Relaxed structures: Pm-3m ScPt(110) on Cmcm SrSn(010)

3 cells of ScPt(110) on 2 of SrSn(010), with [1-10] along [001]; the film is strained by +3.0% and −3.1% in the plane and −0.3% along its normal. The learned potential PET-MAD placed the film on the substrate, for up to three pairs of terminations. DFT then relaxed up to 6 Å on each side of the interface, with the rest of the substrate held and the rest of the film rigid, and the same atoms of each slab alone.

The interface (15 Pt, 15 Sc, 8 Sn and 8 Sr atoms), relaxed in r2SCAN+rVV10:
46
Lattice="4.4996 0 0 0 10.1416 0 0 0 34.56" pbc="T T F"
Sr 1.127 2.539 6.836
Sr 1.127 7.61 6.836
Sn 3.374 0.001 7.347
Sn 3.374 5.072 7.347
Sn 1.126 0.001 9.303
Sn 1.126 5.072 9.303
Sr 3.374 2.537 10.011
Sr 3.374 7.607 10.011
Sr 1.126 5.159 12.744
Sr 1.126 10.061 12.746
Sn 3.376 2.539 13.325
Sn 3.376 7.611 13.538
Sn 1.127 2.539 15.206
Sn 1.127 7.616 15.624
Sr 3.377 0.063 15.877
Sr 3.377 5.021 15.875
Sc 1.129 2.566 18.322
Sc 1.129 5.981 18.45
Sc 1.128 9.296 18.453
Pt 3.378 7.643 18.654
Pt 3.378 0.845 18.772
Pt 3.378 4.288 18.775
Pt 1.128 0.883 20.839
Sc 3.378 2.568 20.815
Pt 1.128 4.256 20.841
Sc 3.378 5.969 20.826
Pt 1.128 7.638 20.777
Sc 3.378 9.31 20.827
Pt 3.379 0.879 23.075
Sc 1.129 2.569 23.075
Pt 3.379 4.26 23.075
Sc 1.129 5.95 23.075
Pt 3.379 7.64 23.075
Sc 1.129 9.33 23.075
Pt 1.122 0.878 25.374
Sc 3.376 2.571 25.356
Pt 1.122 4.258 25.374
Sc 3.376 5.951 25.356
Pt 1.122 7.639 25.374
Sc 3.376 9.332 25.356
Pt 3.369 0.88 27.42
Pt 3.369 4.261 27.42
Pt 3.369 7.641 27.42
Sc 1.123 2.573 27.723
Sc 1.123 5.953 27.723
Sc 1.123 9.334 27.723

The strained slab of Pm-3m ScPt(110) alone (15 Pt and 15 Sc atoms), relaxed in r2SCAN+rVV10:
30
Lattice="4.4996 0 0 0 10.1416 0 0 0 22.4" pbc="T T F"
Sc 1.123 2.574 6.572
Sc 1.123 5.954 6.572
Sc 1.123 9.334 6.571
Pt 3.371 0.882 6.868
Pt 3.371 4.263 6.869
Pt 3.372 7.642 6.868
Pt 1.123 0.88 8.922
Sc 3.373 2.572 8.948
Pt 1.123 4.262 8.922
Sc 3.373 5.953 8.949
Pt 1.123 7.644 8.923
Sc 3.373 9.333 8.948
Pt 3.373 0.882 11.201
Sc 1.123 2.573 11.201
Pt 3.373 4.263 11.201
Sc 1.123 5.953 11.201
Pt 3.373 7.643 11.201
Sc 1.123 9.334 11.201
Pt 1.115 0.881 13.501
Sc 3.37 2.574 13.482
Pt 1.115 4.262 13.501
Sc 3.37 5.955 13.482
Pt 1.115 7.642 13.501
Sc 3.37 9.335 13.482
Pt 3.362 0.883 15.546
Pt 3.362 4.264 15.546
Pt 3.362 7.645 15.546
Sc 1.117 2.576 15.849
Sc 1.117 5.957 15.849
Sc 1.117 9.337 15.849
